Relaxed structures from a DFT study of an O vacancy holding one H in amorphous In-Ga-Zn oxide (In:Ga:Zn = 3:2:1)

They can include metastable forms and reference structures, such as a clean host or a free molecule. Learned potentials proposed many of the starting structures, and made any amorphous part.

A periodic cell (Ga24HIn36O101Zn12, charge +1), relaxed in r2SCAN:
174
Lattice="13.0706 0 0 0 13.0706 0 0 0 13.0706" pbc="T T T"
Zn 5.869 8.248 -0.001
O 6.997 12.297 0.14
Ga 10.981 2.071 0.165
O 12.086 9.287 0.263
Ga 5.47 11.254 0.39
O 10.391 12.065 0.352
Zn 8.186 2.534 0.726
O 8.736 9.206 0.713
In 12.301 11.384 0.751
O 6.25 1.778 0.92
O 0.59 2.993 0.88
O 10.282 3.651 0.92
O 3.221 1.357 0.995
O 4.516 4.051 1.078
Ga 7.843 5.874 1.131
Zn 0.595 8.357 1.116
O 3.849 11.786 1.115
Zn 4.54 5.996 1.174
In 10.493 8.085 1.264
O 5.888 9.746 1.38
In 2.539 3.498 1.538
O 6.428 6.916 1.508
O 7.659 4.144 1.628
Ga 0.001 5.399 1.608
O 0.967 12.253 1.614
O 11.484 1.156 1.669
O 9.637 6.09 1.714
Ga 7.146 0.12 1.813
O 1.771 5.421 2.101
In 3.776 9.482 2.061
O 12.34 7.131 2.17
Ga 4.111 0.338 2.31
O 8.515 1.287 2.294
O 1.663 9.386 2.328
O 8.267 11.691 2.385
In 10.049 12.786 2.394
In 5.974 3.35 2.489
O 4.028 7.368 2.54
In 7.765 9.742 2.493
In 12.825 2.298 2.737
Ga 10.248 4.482 2.65
O 11.57 11.279 2.824
O 12.15 4.368 2.873
O 5.733 12.682 2.917
O 4.598 1.973 3.342
O 9.878 8.67 3.295
Ga 1.261 12.379 3.42
O 1.638 3.012 3.515
Zn 2.48 6.606 3.475
O 5.041 4.953 3.555
In 5.917 6.913 3.683
O 2.949 13.065 3.757
O 0.099 0.651 4.046
O 7.263 8.49 3.965
Ga 11.064 9.937 3.964
O 4.283 10.083 3.988
Ga 12.122 7.065 4.059
Ga 1.171 9.466 4.114
Zn 8.848 1.913 4.179
O 9.919 3.52 4.166
O 7.759 5.903 4.193
O 12.502 8.855 4.382
O 9.795 0.17 4.538
Zn 2.697 1.764 4.455
Ga 8.94 7.297 4.535
O 7.029 2.776 4.551
Zn 0.901 4.393 4.697
O 10.59 6.274 4.657
O 0.484 6.262 4.788
O 1.168 11.15 4.798
In 5.447 11.601 4.767
Ga 5.549 1.773 4.938
O 2.232 8.172 4.869
Ga 4.329 4.557 5.154
O 2.738 5.419 5.278
O 7.384 10.926 5.304
In 11.783 12.779 5.259
O 10.797 10.838 5.509
Zn 7.445 4.572 5.602
Zn 3.886 8.921 5.638
O 3.967 2.712 5.667
O 5.366 7.541 5.722
O 5.776 0.298 5.94
O 12.723 3.665 5.968
In 10.759 4.492 5.967
In 6.827 9.046 6.11
In 9.027 11.748 6.15
Ga 1.762 6.832 6.183
O 8.677 8.059 6.179
O 5.603 4.786 6.441
O 11.396 1.375 6.549
H 1.366 1.505 6.52
O 4.975 10.341 6.545
O 8.88 4.54 6.862
Ga 13.053 2.158 6.994
O 12.67 12.003 6.997
O 3.172 7.722 7.3
O 8.799 0.374 7.37
In 1.573 11.742 7.366
In 4.798 6.401 7.546
In 4 3.043 7.704
O 0.807 6.669 7.71
O 11.233 8.283 7.71
In 11.916 10.196 7.727
In 6.813 0.646 7.819
Ga 10.4 1.144 8.043
O 9.738 10.666 7.954
O 5.913 2.456 8.114
O 11.262 4.999 8.113
In 9.216 8.546 8.122
O 3.422 12.284 8.088
O 7.175 9.164 8.239
Ga 4.811 11.055 8.214
O 1.062 9.876 8.27
O 3.577 4.897 8.41
Zn 12.082 6.724 8.362
O 12.76 2.035 8.816
In 9.212 4.973 8.918
O 6.11 12.142 8.902
In 1.877 7.931 8.98
O 9.877 2.552 9.116
O 2.902 2.357 9.254
O 1.088 12.579 9.311
O 5.573 6.9 9.38
O 4.61 9.69 9.486
O 10.8 0.049 9.588
O 8.989 7.069 9.598
Ga 6.155 8.626 9.633
In 11.841 3.616 9.726
Ga 6.423 3.026 9.804
O 7.399 4.544 9.806
Zn 9.869 11.252 9.788
O 11.923 10.433 9.95
In 2.96 0.421 9.976
O 7.248 1.412 10.121
O 12.728 7.477 10.2
In 2.93 4.289 10.311
In 0.944 10.734 10.385
In 12.73 0.479 10.465
In 9.252 1.147 10.627
O 2.452 6.401 10.56
O 0.641 4.14 10.706
O 10.411 4.686 10.695
O 2.273 9.05 10.75
O 8.501 12.175 10.905
O 5.177 3.78 10.993
O 9.479 9.564 11.038
In 6.383 12.679 10.961
In 6.211 5.777 11.059
In 11.499 8.834 11.23
Ga 3.858 10.149 11.198
O 4.642 0.777 11.283
Ga 8.703 7.756 11.331
O 6.871 8.242 11.337
O 2.798 11.663 11.253
O 1.511 1.137 11.542
In 0.49 6.108 11.498
O 12.057 2.143 11.717
O 5.516 10.879 11.671
Ga 3.03 7.547 11.998
O 0.165 11.923 12.02
Ga 0.89 2.812 12.107
O 2.682 3.534 12.282
O 8.039 5.995 12.326
O 10.328 7.37 12.292
O 4.685 6.596 12.361
O 9.319 1.685 12.547
In 4.603 2.404 12.62
In 10.269 5.257 12.599
In 8.817 11 12.651
O 3.875 9.063 12.82
O 12.349 5.404 13.013
O 1.508 7.226 12.978
In 2.144 12.756 13.011

A periodic cell (Ga24HIn36O101Zn12, charge +1), relaxed in HSE06:
174
Lattice="13.0706 0 0 0 13.0706 0 0 0 13.0706" pbc="T T T"
Ga 10.964 2.077 0.16
O 7.007 12.273 0.173
O 12.077 9.281 0.257
Ga 5.462 11.258 0.389
O 10.369 12.066 0.363
Zn 8.15 2.503 0.716
O 8.752 9.232 0.725
In 12.277 11.381 0.73
O 6.224 1.77 0.926
O 0.599 2.983 0.872
O 10.276 3.666 0.896
O 3.217 1.362 0.992
O 4.489 4.048 1.09
Ga 7.839 5.86 1.106
Zn 0.593 8.352 1.1
O 3.855 11.802 1.117
Zn 4.558 5.997 1.175
In 10.484 8.082 1.264
O 5.878 9.744 1.371
In 2.525 3.501 1.532
O 6.437 6.91 1.507
O 7.627 4.134 1.595
Ga 13.063 5.403 1.606
O 0.95 12.234 1.585
O 11.455 1.178 1.672
O 9.625 6.083 1.702
Ga 7.145 0.093 1.842
O 1.762 5.42 2.085
In 3.798 9.461 2.081
O 12.329 7.127 2.163
Ga 4.108 0.346 2.308
O 8.507 1.273 2.288
O 1.698 9.338 2.319
In 10.044 12.78 2.403
In 5.958 3.352 2.481
In 7.752 9.743 2.473
O 8.258 11.688 2.458
Ga 10.246 4.473 2.625
O 4.046 7.36 2.56
In 12.824 2.293 2.716
O 11.548 11.261 2.784
O 12.142 4.356 2.852
O 5.723 12.7 2.945
O 4.594 1.985 3.348
O 9.892 8.655 3.294
Ga 1.248 12.389 3.388
O 1.616 3.019 3.509
Zn 2.478 6.599 3.474
O 5.074 4.956 3.572
O 2.92 0.025 3.726
In 5.941 6.918 3.688
Ga 11.071 9.937 3.949
O 0.072 0.645 4.015
O 7.259 8.516 3.958
O 4.309 10.096 3.985
Ga 12.132 7.071 4.053
Ga 1.179 9.464 4.093
Zn 8.858 1.926 4.162
O 9.9 3.555 4.159
O 7.774 5.933 4.208
Zn 2.707 1.788 4.44
O 12.51 8.858 4.354
O 9.819 0.187 4.536
O 7.027 2.775 4.549
Ga 8.96 7.316 4.536
Zn 0.878 4.39 4.709
O 10.612 6.3 4.692
O 1.157 11.15 4.732
O 0.511 6.272 4.755
In 5.467 11.6 4.779
Ga 5.55 1.779 4.933
O 2.238 8.19 4.886
Ga 4.338 4.565 5.159
O 2.744 5.417 5.282
In 11.801 12.771 5.261
O 7.376 10.944 5.369
O 10.794 10.858 5.475
Zn 7.452 4.58 5.599
Zn 3.906 8.921 5.63
O 3.976 2.723 5.677
O 5.386 7.548 5.731
O 5.765 0.307 5.937
O 12.685 3.669 5.978
In 10.745 4.52 5.968
In 6.833 9.051 6.114
In 9.048 11.75 6.141
Ga 1.779 6.84 6.178
O 8.684 8.087 6.167
O 5.606 4.801 6.446
H 1.349 1.521 6.529
O 11.413 1.322 6.583
O 4.967 10.351 6.552
O 8.886 4.557 6.871
Ga 13.033 2.17 7.012
O 12.702 11.942 6.967
O 3.19 7.699 7.311
O 8.791 0.356 7.371
In 1.573 11.749 7.429
In 4.811 6.395 7.559
In 4.015 3.033 7.711
O 0.811 6.709 7.697
O 11.239 8.289 7.715
In 6.81 0.636 7.803
In 11.935 10.182 7.764
O 9.763 10.662 7.948
Ga 10.388 1.123 8.055
O 5.915 2.436 8.126
O 11.255 5.002 8.131
In 9.227 8.548 8.103
O 3.414 12.279 8.124
O 7.188 9.151 8.235
Ga 4.812 11.059 8.22
O 1.078 9.881 8.302
O 3.609 4.876 8.427
Zn 12.09 6.727 8.371
O 12.758 2.048 8.834
In 9.209 4.984 8.924
O 6.107 12.154 8.897
In 1.895 7.937 8.973
O 9.875 2.528 9.122
O 2.911 2.349 9.249
O 1.078 12.582 9.34
O 5.593 6.9 9.382
O 4.63 9.699 9.496
O 10.795 0.041 9.606
O 9.003 7.081 9.585
Ga 6.167 8.627 9.63
In 11.826 3.615 9.732
Ga 6.433 3.017 9.809
O 7.394 4.543 9.789
Zn 9.859 11.242 9.786
In 2.95 0.428 9.999
O 11.941 10.404 9.963
O 7.249 1.408 10.135
O 12.704 7.454 10.227
In 2.919 4.278 10.303
In 0.944 10.732 10.408
In 12.719 0.479 10.482
O 2.452 6.395 10.549
In 9.243 1.137 10.629
O 0.63 4.14 10.712
O 10.386 4.659 10.701
O 2.279 9.048 10.738
O 8.486 12.172 10.91
O 5.197 3.768 11.006
In 6.204 5.758 11.05
O 9.492 9.567 11.048
In 6.375 12.683 10.951
In 11.493 8.82 11.237
Ga 3.858 10.154 11.199
O 4.639 0.78 11.281
Ga 8.699 7.757 11.315
O 6.885 8.277 11.331
O 2.783 11.658 11.272
In 0.505 6.103 11.498
O 1.507 1.127 11.554
O 12.058 2.134 11.726
O 5.501 10.912 11.672
Ga 3.038 7.544 11.984
O 0.138 11.925 12.01
Ga 0.889 2.806 12.101
O 2.686 3.523 12.26
O 8.02 6.001 12.306
O 10.306 7.371 12.3
O 4.692 6.589 12.352
O 9.313 1.701 12.53
In 4.594 2.4 12.622
In 10.282 5.267 12.588
In 8.817 11.002 12.641
O 3.889 9.056 12.801
O 12.353 5.415 13.007
O 1.517 7.228 12.958
In 2.142 12.757 13.019
Zn 5.868 8.242 13.054

A periodic cell (Ga24HIn36O101Zn12, net moment 1 μB), relaxed in r2SCAN:
174
Lattice="13.0706 0 0 0 13.0706 0 0 0 13.0706" pbc="T T T"
O 7.005 12.287 0.138
Ga 10.99 2.07 0.175
O 12.102 9.27 0.24
O 10.379 12.084 0.335
Ga 5.464 11.264 0.382
Zn 8.19 2.525 0.71
O 8.744 9.204 0.696
In 12.283 11.373 0.706
O 6.278 1.784 0.889
O 0.65 3.042 0.938
O 10.295 3.651 0.921
O 3.226 1.345 0.982
O 4.522 4.035 1.087
Ga 7.846 5.875 1.116
Zn 0.603 8.318 1.093
O 3.843 11.765 1.125
Zn 4.523 5.977 1.165
In 10.507 8.082 1.25
O 5.892 9.745 1.362
O 6.426 6.907 1.501
O 7.689 4.144 1.624
Ga 0.051 5.313 1.578
O 0.94 12.238 1.573
O 11.497 1.162 1.681
In 2.613 3.394 1.716
O 9.64 6.093 1.697
Ga 7.139 0.121 1.808
O 12.36 7.083 2.123
In 3.786 9.491 2.056
O 1.798 5.345 2.169
Ga 4.089 0.374 2.349
O 8.518 1.282 2.289
O 1.675 9.353 2.298
O 8.261 11.693 2.397
In 10.052 12.781 2.395
In 6.011 3.351 2.488
O 4.029 7.369 2.524
In 7.771 9.738 2.476
Ga 10.242 4.484 2.647
In 12.832 2.302 2.768
O 11.549 11.247 2.767
O 12.146 4.362 2.872
O 5.723 12.689 2.914
O 4.611 2.008 3.274
O 9.864 8.672 3.268
Ga 1.251 12.341 3.369
O 5.028 4.945 3.547
Zn 2.486 6.616 3.471
O 1.658 2.893 3.64
O 2.909 0.001 3.725
In 5.904 6.903 3.683
O 7.255 8.486 3.949
Ga 11.067 9.93 3.941
O 0.112 0.634 4.049
Ga 12.128 7.022 4.006
O 4.298 10.072 3.991
Ga 1.148 9.438 4.076
Zn 8.823 1.901 4.183
O 9.879 3.521 4.153
O 7.747 5.898 4.19
O 12.484 8.815 4.329
O 9.814 0.172 4.537
Ga 8.928 7.301 4.509
O 6.993 2.745 4.564
O 10.575 6.267 4.602
Zn 0.948 4.395 4.684
O 1.064 11.12 4.718
O 0.502 6.267 4.759
In 5.453 11.597 4.767
Zn 2.27 1.487 4.895
Ga 5.457 1.761 4.899
O 2.238 8.185 4.861
Ga 4.288 4.489 5.122
O 2.745 5.429 5.282
O 7.392 10.93 5.313
In 11.8 12.793 5.295
O 10.814 10.834 5.483
O 3.892 2.668 5.641
Zn 7.412 4.546 5.587
O 5.375 7.539 5.721
Zn 3.888 8.929 5.654
O 5.743 0.298 5.92
O 12.679 3.749 5.918
In 10.71 4.513 5.942
In 6.834 9.044 6.103
Ga 1.762 6.843 6.167
O 8.698 8.071 6.154
In 9.05 11.739 6.151
H 2.018 0.436 6.256
O 5.572 4.75 6.405
O 11.39 1.438 6.537
O 4.983 10.343 6.559
O 8.851 4.565 6.855
Ga 13.022 2.292 7
O 12.631 12.037 7.043
O 3.186 7.717 7.286
In 1.611 11.941 7.329
O 8.812 0.38 7.358
In 4.793 6.367 7.52
In 3.959 3.004 7.676
O 0.807 6.718 7.694
O 11.259 8.29 7.695
In 11.97 10.197 7.706
In 6.81 0.632 7.783
O 9.756 10.662 7.942
Ga 10.416 1.153 8.04
O 5.88 2.424 8.109
O 11.259 4.995 8.117
In 9.241 8.549 8.102
O 7.19 9.136 8.228
O 1.119 9.966 8.223
Ga 4.859 11.033 8.249
O 3.484 12.236 8.282
O 3.578 4.87 8.392
Zn 12.084 6.717 8.354
O 12.751 2.054 8.819
In 9.216 4.964 8.916
In 1.89 7.986 8.948
O 6.223 12.087 8.881
O 9.881 2.56 9.114
O 2.908 2.349 9.271
O 1.097 12.641 9.317
O 5.596 6.861 9.353
O 4.635 9.646 9.499
O 10.813 0.062 9.591
O 9.006 7.069 9.582
Ga 6.173 8.584 9.619
Ga 6.413 3.01 9.783
In 11.847 3.627 9.759
O 7.403 4.522 9.788
Zn 9.899 11.258 9.771
O 11.939 10.42 9.923
In 2.99 0.419 10.012
O 7.255 1.408 10.107
O 12.73 7.466 10.19
In 2.944 4.285 10.302
In 0.961 10.771 10.329
In 12.743 0.507 10.489
O 2.47 6.415 10.525
In 9.254 1.149 10.617
O 0.661 4.139 10.709
O 10.396 4.683 10.705
O 2.256 9.061 10.737
O 8.521 12.173 10.897
In 6.401 12.671 10.94
O 5.192 3.775 10.985
In 6.224 5.756 11.049
O 9.491 9.56 11.026
In 11.513 8.833 11.21
Ga 3.858 10.141 11.188
O 4.67 0.773 11.301
Ga 8.718 7.75 11.317
O 6.883 8.226 11.327
O 2.792 11.651 11.278
In 0.517 6.107 11.479
O 1.527 1.145 11.582
O 5.51 10.89 11.662
O 12.092 2.172 11.751
Ga 3.05 7.53 11.975
O 0.14 11.928 11.98
Ga 0.942 2.836 12.151
O 2.716 3.548 12.271
O 8.048 5.986 12.314
O 10.341 7.365 12.28
O 4.699 6.574 12.351
O 9.339 1.692 12.535
In 4.603 2.416 12.62
In 10.29 5.258 12.608
In 8.817 10.998 12.636
O 3.889 9.043 12.792
O 12.378 5.374 12.989
O 1.551 7.178 12.984
In 2.154 12.741 13.016
Zn 5.869 8.236 13.06

A periodic cell (Ga24HIn36O101Zn12, net moment 1 μB), relaxed in HSE06:
174
Lattice="13.0706 0 0 0 13.0706 0 0 0 13.0706" pbc="T T T"
Ga 10.976 2.076 0.168
O 12.091 9.266 0.237
O 7.013 12.262 0.172
O 10.357 12.083 0.347
Ga 5.456 11.265 0.38
Zn 8.153 2.492 0.697
O 8.757 9.23 0.708
In 12.26 11.374 0.683
O 6.249 1.773 0.896
O 0.667 3.026 0.931
O 10.29 3.666 0.896
O 3.221 1.349 0.983
O 4.489 4.031 1.101
Ga 7.841 5.86 1.09
Zn 0.602 8.318 1.077
O 3.851 11.779 1.132
Zn 4.536 5.976 1.167
In 10.496 8.079 1.252
O 5.88 9.742 1.355
O 6.434 6.898 1.499
O 0.925 12.219 1.544
O 7.653 4.132 1.586
Ga 0.045 5.325 1.583
O 11.47 1.182 1.682
In 2.598 3.39 1.731
O 9.628 6.085 1.686
Ga 7.136 0.094 1.838
O 12.351 7.082 2.121
In 3.807 9.475 2.081
O 1.793 5.345 2.154
Ga 4.087 0.382 2.35
O 8.508 1.266 2.282
O 1.709 9.309 2.292
In 10.047 12.775 2.403
In 5.992 3.35 2.478
O 4.048 7.362 2.545
In 7.757 9.74 2.458
O 8.252 11.688 2.466
Ga 10.242 4.474 2.619
In 12.83 2.297 2.745
O 11.527 11.232 2.727
O 12.139 4.348 2.849
O 5.713 12.707 2.947
O 4.602 2.018 3.281
O 9.878 8.658 3.264
Ga 1.233 12.351 3.339
Zn 2.488 6.606 3.473
O 1.631 2.902 3.64
O 5.055 4.947 3.563
O 2.877 0.025 3.698
In 5.927 6.907 3.687
O 7.255 8.509 3.942
Ga 11.075 9.932 3.924
O 0.084 0.63 4.021
Ga 12.135 7.029 4.005
O 4.319 10.088 3.994
O 9.862 3.554 4.142
Ga 1.156 9.433 4.058
Zn 8.833 1.913 4.164
O 7.759 5.925 4.205
O 12.491 8.818 4.304
O 9.835 0.188 4.533
Ga 8.944 7.319 4.508
O 6.991 2.745 4.558
O 10.593 6.293 4.635
Zn 0.924 4.39 4.713
O 0.521 6.275 4.738
O 1.045 11.117 4.655
In 5.472 11.596 4.783
Zn 2.276 1.496 4.888
Ga 5.46 1.765 4.892
O 2.243 8.2 4.876
Ga 4.296 4.496 5.128
O 2.746 5.425 5.286
In 11.814 12.785 5.296
O 7.385 10.944 5.376
O 10.803 10.853 5.446
Zn 7.418 4.554 5.585
Zn 3.906 8.929 5.65
O 3.905 2.676 5.655
O 5.395 7.546 5.728
O 5.738 0.307 5.919
O 12.636 3.758 5.936
In 10.695 4.54 5.939
O 8.701 8.094 6.144
In 6.839 9.047 6.11
In 9.068 11.739 6.146
Ga 1.775 6.85 6.163
H 2.031 0.377 6.256
O 5.574 4.764 6.41
O 11.41 1.392 6.563
O 4.976 10.354 6.568
O 8.858 4.581 6.863
Ga 13.015 2.294 7.007
O 12.648 11.984 7.017
O 3.205 7.697 7.293
O 8.81 0.364 7.359
In 1.609 11.958 7.369
In 4.808 6.364 7.533
In 3.989 2.998 7.686
O 0.813 6.762 7.687
O 11.264 8.296 7.696
In 11.99 10.184 7.741
In 6.813 0.623 7.764
O 9.775 10.657 7.937
Ga 10.413 1.137 8.05
O 5.896 2.407 8.122
O 11.25 5.006 8.141
In 9.252 8.551 8.083
O 7.203 9.123 8.225
O 1.135 9.975 8.243
Ga 4.856 11.041 8.256
O 3.473 12.228 8.327
O 3.611 4.854 8.406
Zn 12.094 6.725 8.366
O 12.744 2.067 8.83
In 9.215 4.976 8.922
In 1.914 8.002 8.936
O 6.216 12.106 8.875
O 9.88 2.537 9.12
O 2.919 2.341 9.257
O 1.086 12.647 9.335
O 5.612 6.865 9.357
O 4.655 9.656 9.509
O 10.809 0.055 9.606
O 9.022 7.082 9.572
Ga 6.185 8.589 9.618
Ga 6.431 3.005 9.79
In 11.834 3.629 9.76
O 7.4 4.529 9.767
Zn 9.89 11.249 9.769
O 11.957 10.389 9.934
In 2.981 0.426 10.029
O 7.258 1.407 10.132
O 12.699 7.44 10.222
In 2.928 4.275 10.285
In 0.961 10.776 10.341
In 12.735 0.509 10.499
O 2.469 6.412 10.515
In 9.249 1.138 10.618
O 0.648 4.139 10.716
O 10.375 4.652 10.714
O 2.261 9.062 10.72
O 8.505 12.169 10.901
In 6.391 12.679 10.929
O 5.219 3.764 10.999
In 6.216 5.738 11.04
O 9.507 9.565 11.039
In 11.509 8.821 11.22
Ga 3.856 10.148 11.187
O 4.666 0.776 11.301
Ga 8.714 7.752 11.303
O 6.898 8.263 11.322
O 2.774 11.646 11.3
In 0.532 6.104 11.479
O 1.524 1.133 11.591
O 5.494 10.925 11.662
O 12.096 2.161 11.76
Ga 3.058 7.528 11.959
O 0.109 11.93 11.965
Ga 0.946 2.828 12.147
O 2.723 3.533 12.232
O 8.028 5.996 12.293
O 4.706 6.568 12.344
O 10.32 7.367 12.291
O 9.335 1.707 12.519
In 4.59 2.414 12.62
In 10.309 5.269 12.597
In 8.817 11 12.627
O 3.904 9.036 12.767
O 12.388 5.385 12.989
O 1.556 7.186 12.962
Zn 5.868 8.228 13.046
In 2.156 12.744 13.025

A periodic cell (Ga24HIn36O101Zn12, charge -1), relaxed in r2SCAN:
174
Lattice="13.0706 0 0 0 13.0706 0 0 0 13.0706" pbc="T T T"
Ga 10.907 2.045 0.145
O 6.985 12.261 0.14
O 12.095 9.236 0.214
O 10.366 12.111 0.313
Ga 5.449 11.22 0.358
O 8.747 9.223 0.676
In 12.255 11.342 0.695
Zn 8.146 2.536 0.756
O 3.189 1.256 0.861
O 0.717 3.08 0.931
O 10.236 3.624 0.925
O 6.238 1.741 0.953
O 4.586 4.015 1.039
Zn 0.607 8.259 1.055
O 3.839 11.687 1.129
Ga 7.792 5.787 1.169
Zn 4.522 5.94 1.171
In 10.489 8.063 1.226
O 5.881 9.704 1.337
Ga 0.094 5.198 1.495
O 6.41 6.89 1.498
O 11.468 1.159 1.641
O 0.914 12.199 1.567
O 9.611 6.065 1.679
Ga 7.117 0.117 1.816
In 2.708 3.336 1.796
O 7.62 4.084 1.764
O 12.347 7.026 2.036
O 1.834 5.307 2.121
In 3.794 9.513 2.1
Ga 4.071 0.384 2.28
O 8.504 1.275 2.316
O 1.68 9.288 2.276
In 7.746 9.741 2.447
O 8.233 11.699 2.407
In 10.041 12.781 2.407
O 4.012 7.372 2.519
In 5.923 3.232 2.627
Ga 10.224 4.469 2.644
In 12.822 2.274 2.727
O 11.472 11.193 2.705
O 12.134 4.337 2.828
O 5.687 12.789 2.929
O 4.188 2.173 3.099
O 9.843 8.661 3.235
Zn 2.452 6.614 3.431
Ga 1.208 12.365 3.373
O 4.995 4.945 3.555
O 1.574 2.898 3.658
In 5.88 6.908 3.674
O 2.912 12.988 3.673
Ga 12.14 6.98 3.91
O 7.226 8.506 3.927
Ga 11.059 9.908 3.924
O 0.015 0.602 3.976
Ga 1.118 9.429 4.042
O 4.367 10.141 4.003
O 7.776 5.941 4.094
Zn 8.786 1.888 4.207
O 9.83 3.525 4.156
O 12.463 8.771 4.257
Zn 2.828 1.654 4.525
Ga 8.942 7.337 4.454
O 9.822 0.168 4.551
Zn 0.908 4.418 4.638
O 0.587 6.312 4.615
O 10.587 6.266 4.552
O 6.944 2.77 4.675
O 0.923 11.105 4.659
In 5.475 11.732 4.806
O 2.253 8.25 4.878
Ga 4.313 4.508 5.173
O 2.745 5.418 5.302
O 7.399 10.95 5.322
In 11.82 12.789 5.327
Zn 7.487 4.65 5.51
O 10.836 10.802 5.471
Zn 3.912 8.974 5.637
O 5.354 7.538 5.702
O 3.942 2.722 5.781
O 12.623 3.882 5.894
In 10.683 4.541 5.917
Ga 5.742 2.161 5.966
O 5.898 0.32 6.051
Ga 1.793 6.873 6.132
O 8.705 8.104 6.096
In 6.813 9.053 6.066
In 9.085 11.715 6.145
H 2.095 0.162 6.183
O 5.687 4.801 6.346
O 11.516 1.497 6.491
O 4.997 10.368 6.561
O 8.865 4.683 6.833
Ga 13.051 2.465 7.017
O 12.535 12.047 7.127
O 3.202 7.697 7.287
In 1.582 11.965 7.34
O 9.021 0.309 7.421
In 2.501 3.03 7.459
In 4.744 6.273 7.51
O 0.779 6.756 7.621
O 11.244 8.244 7.687
In 11.95 10.157 7.696
O 6.166 2.368 7.768
In 7.02 0.459 7.917
O 9.725 10.595 7.95
Ga 10.661 1.15 8.097
In 9.219 8.496 8.068
O 3.394 4.769 8.209
O 11.271 4.944 8.183
O 7.151 9.004 8.199
O 1.102 9.968 8.181
Zn 12.079 6.674 8.344
Ga 4.861 10.98 8.277
O 3.464 12.117 8.415
O 12.549 1.984 8.803
In 9.217 4.922 8.914
In 1.886 7.974 8.916
O 6.271 11.949 8.944
O 9.848 2.528 9.077
O 3.14 2.299 9.268
O 1.077 12.659 9.33
O 5.513 6.749 9.367
Ga 6.323 3.012 9.501
O 4.62 9.555 9.496
O 9.013 7.039 9.581
Ga 6.129 8.469 9.59
O 10.812 0.039 9.686
O 7.357 4.495 9.659
Zn 9.892 11.262 9.751
In 11.799 3.585 9.857
O 11.945 10.376 9.915
In 3.007 0.391 10.024
O 7.155 1.403 10.009
In 3.112 4.255 10.237
O 12.718 7.405 10.178
In 0.965 10.757 10.291
O 2.501 6.368 10.475
In 12.724 0.465 10.562
In 9.18 1.182 10.57
O 0.666 4.068 10.659
O 2.216 9.031 10.707
O 10.286 4.587 10.751
O 5.21 3.723 10.863
O 8.492 12.197 10.879
O 9.489 9.567 11.016
In 6.374 12.646 10.964
In 6.266 5.675 11.053
In 11.519 8.796 11.191
Ga 3.842 10.087 11.168
Ga 8.716 7.774 11.283
O 6.874 8.135 11.3
O 2.778 11.602 11.287
O 4.662 0.715 11.358
In 0.551 6.035 11.426
O 1.498 1.124 11.576
O 5.5 10.842 11.646
O 12.062 2.165 11.769
Ga 3.07 7.456 11.946
O 0.134 11.882 11.98
Ga 1.004 2.834 12.14
O 2.765 3.544 12.191
O 4.707 6.497 12.335
O 10.299 7.349 12.258
O 8.011 5.865 12.361
O 9.24 1.708 12.508
In 4.612 2.406 12.6
In 10.249 5.248 12.626
In 8.817 11.015 12.616
O 3.898 8.972 12.739
O 12.366 5.319 12.925
O 1.551 7.121 12.935
Zn 5.847 8.179 13.043
In 2.129 12.68 13.003
